Relaxed crystal structures

CePt3B (P4mm), relaxed in r2SCAN:
{"group": "P4mm", "cell": {"a": 3.999, "c": 5.135}, "sites": [["Ce", "1a", 0, 0, 0], ["Pt", "1b", 0.5, 0.5, 0.1224], ["Pt", "2c", 0.5, 0, 0.5215], ["B", "1b", 0.5, 0.5, 0.7109]]}

NaPt3B (P6/mmm), relaxed in r2SCAN:
{"group": "P6/mmm", "cell": {"a": 5.56, "c": 5.523}, "sites": [["Na", "1a", 0, 0, 0], ["Na", "1b", 0, 0, 0.5], ["Pt", "6i", 0.5, 0, 0.2577], ["B", "2c", "1/3", "2/3", 0]]}

LuPt3B (P4mm), no spin, relaxed in r2SCAN:
{"group": "P4mm", "cell": {"a": 3.927, "c": 5.022}, "sites": [["Lu", "1a", 0, 0, 0], ["Pt", "1b", 0.5, 0.5, 0.1236], ["Pt", "2c", 0.5, 0, 0.525], ["B", "1b", 0.5, 0.5, 0.7178]]}

LiPt2 (Fd-3m), no spin, relaxed in r2SCAN:
{"group": "Fd-3m", "origin": 2, "cell": {"a": 7.378}, "sites": [["Li", "8a", 0.125, 0.125, 0.125], ["Pt", "16d", 0.5, 0.5, 0.5]]}

NaPt3B (P6/mmm), relaxed in PBEsol:
{"group": "P6/mmm", "cell": {"a": 5.535, "c": 5.499}, "sites": [["Na", "1a", 0, 0, 0], ["Na", "1b", 0, 0, 0.5], ["Pt", "6i", 0.5, 0, 0.2584], ["B", "2c", "1/3", "2/3", 0]]}

Mg2Pt3B (P4332), no spin, relaxed in r2SCAN:
{"group": "P4_332", "cell": {"a": 6.964}, "sites": [["Mg", "8c", 0.4581, 0.4581, 0.4581], ["Pt", "12d", 0.125, 0.6844, 0.5656], ["B", "4a", 0.125, 0.125, 0.125]]}

Na2Pt3B (P4332), no spin, relaxed in r2SCAN:
{"group": "P4_332", "cell": {"a": 7.013}, "sites": [["Na", "8c", 0.4502, 0.4502, 0.4502], ["Pt", "12d", 0.125, 0.6875, 0.5625], ["B", "4a", 0.125, 0.125, 0.125]]}
